Relaxed surfaces of ZrNb3 (Fm-3m)

Miller indices refer to the conventional cell with roughly a = 6.8 Å. A slab's termination, or an adsorbate's site, needn't be the most stable one. Unless it was free, the lattice is the bulk crystal's, which may come from another functional.

A (110) slab (21 Nb and 7 Zr atoms), relaxed in r2SCAN:
28
Lattice="4.7579 0 0 0 6.7287 0 0 0 29.2738" pbc="T T F"
Zr 0 0 7.414
Nb 2.379 1.711 7.667
Nb 0 3.364 7.722
Nb 2.379 5.018 7.667
Nb 2.379 0 9.836
Nb 0 1.682 9.823
Nb 0 5.047 9.823
Zr 2.379 3.364 9.96
Zr 0 0 12.245
Nb 2.379 1.655 12.286
Nb 0 3.364 12.271
Nb 2.379 5.074 12.286
Nb 2.379 0 14.637
Nb 0 1.696 14.637
Zr 2.379 3.364 14.637
Nb 0 5.032 14.637
Zr 0 0 17.029
Nb 2.379 1.655 16.988
Nb 0 3.364 17.002
Nb 2.379 5.074 16.988
Zr 2.379 3.364 19.314
Nb 2.379 0 19.438
Nb 0 1.682 19.451
Nb 0 5.047 19.451
Nb 2.379 1.711 21.607
Nb 0 3.364 21.552
Nb 2.379 5.018 21.607
Zr 0 0 21.86

A (100) slab (15 Nb and 5 Zr atoms), relaxed in r2SCAN with the first 8 atoms held:
20
Lattice="4.7579 0 0 0 4.7579 0 0 0 30.1397" pbc="T T F"
Zr 0 0 12.547
Nb 2.379 2.379 12.547
Nb 2.379 0 14.229
Nb 0 2.379 14.229
Nb 0 0 15.911
Zr 2.379 2.379 15.911
Nb 2.379 0 17.593
Nb 0 2.379 17.593
Nb 2.379 0 7.695
Nb 0 2.379 7.695
Zr 2.379 2.379 9.143
Nb 0 0 9.163
Nb 2.379 0 10.777
Nb 0 2.379 10.777
Zr 0 0 19.316
Nb 2.379 2.379 19.358
Nb 2.379 0 21.018
Nb 0 2.379 21.018
Nb 0 0 22.417
Zr 2.379 2.379 22.652

A (331) slab (42 Nb and 14 Zr atoms), relaxed in r2SCAN:
56
Lattice="4.7579 0 0 0 20.7394 0 0 0 25.8058" pbc="T T F"
Zr 0 0.147 7.777
Nb 2.379 19.03 8.123
Nb 0 8.773 8.254
Nb 2.379 7.079 8.461
Nb 0 17.53 8.47
Nb 0 5.589 8.825
Nb 2.379 15.876 8.845
Zr 2.379 3.705 8.889
Zr 0 14.068 8.883
Nb 2.379 12.466 9.495
Nb 0 2.186 9.625
Nb 2.379 0.518 9.849
Nb 0 10.94 9.876
Nb 2.379 9.311 10.045
Nb 0 19.614 10.255
Zr 0 7.659 10.722
Zr 2.379 18.02 10.679
Nb 2.379 5.952 10.852
Nb 0 16.259 10.865
Nb 0 4.345 11.319
Nb 2.379 14.628 11.275
Nb 2.379 2.702 11.7
Nb 0 13.032 11.685
Zr 0 1.053 12.192
Zr 2.379 11.386 12.2
Nb 0 9.829 12.533
Nb 2.379 20.255 12.612
Nb 2.379 8.187 12.903
Nb 0 18.556 12.903
Nb 2.379 16.858 13.194
Nb 0 6.544 13.272
Zr 2.379 4.987 13.605
Zr 0 15.32 13.614
Nb 0 3.341 14.12
Nb 2.379 13.671 14.106
Nb 2.379 1.745 14.531
Nb 0 12.028 14.487
Nb 0 0.114 14.941
Nb 2.379 10.421 14.954
Zr 0 8.714 15.083
Zr 2.379 19.093 15.127
Nb 0 17.498 15.551
Nb 2.379 7.063 15.761
Nb 0 5.433 15.93
Nb 2.379 15.855 15.956
Nb 0 14.187 16.181
Nb 2.379 3.908 16.31
Zr 0 2.305 16.923
Zr 2.379 12.668 16.916
Nb 2.379 0.497 16.961
Nb 0 10.785 16.981
Nb 2.379 9.294 17.344
Nb 0 19.582 17.336
Nb 0 7.6 17.552
Nb 2.379 18.082 17.682
Zr 0 16.226 18.029

A (210) slab (42 Nb and 14 Zr atoms), relaxed in r2SCAN:
56
Lattice="6.7287 0 0 0 15.0459 0 0 0 25.5321" pbc="T T F"
Nb 1.64 2.239 7.884
Nb 5.089 2.239 7.884
Zr 0 14.979 8.165
Nb 3.364 0.073 8.429
Zr 3.364 7.619 8.39
Nb 0 7.396 8.584
Nb 1.66 5.325 9.06
Nb 5.069 5.325 9.06
Nb 1.77 12.863 9.089
Nb 4.959 12.863 9.089
Zr 0 10.531 9.509
Nb 0 3.003 9.814
Zr 3.364 3.061 9.836
Nb 3.364 10.67 9.801
Nb 1.69 0.718 10.481
Nb 5.039 0.718 10.481
Nb 1.656 8.24 10.489
Nb 5.072 8.24 10.489
Nb 3.364 6.054 11.217
Nb 0 13.487 11.179
Zr 3.364 13.513 11.324
Zr 0 6.048 11.367
Nb 1.663 11.244 11.862
Nb 5.066 11.244 11.862
Nb 1.666 3.771 12.052
Nb 5.063 3.771 12.052
Zr 0 1.505 12.766
Nb 3.364 1.505 12.766
Nb 0 9.028 12.766
Zr 3.364 9.028 12.766
Nb 1.666 14.284 13.48
Nb 5.063 14.284 13.48
Nb 1.663 6.811 13.67
Nb 5.066 6.811 13.67
Zr 3.364 4.542 14.208
Zr 0 12.007 14.166
Nb 3.364 12.001 14.315
Nb 0 4.568 14.353
Nb 1.656 9.815 15.043
Nb 5.072 9.815 15.043
Nb 1.69 2.291 15.051
Nb 5.039 2.291 15.051
Nb 0 0.006 15.718
Nb 3.364 7.385 15.731
Zr 3.364 14.994 15.696
Zr 0 7.524 16.023
Nb 1.77 5.192 16.443
Nb 4.959 5.192 16.443
Nb 1.66 12.73 16.472
Nb 5.069 12.73 16.472
Nb 0 10.659 16.948
Nb 3.364 2.936 17.104
Zr 3.364 10.436 17.142
Zr 0 3.076 17.367
Nb 1.64 0.77 17.648
Nb 5.089 0.77 17.648
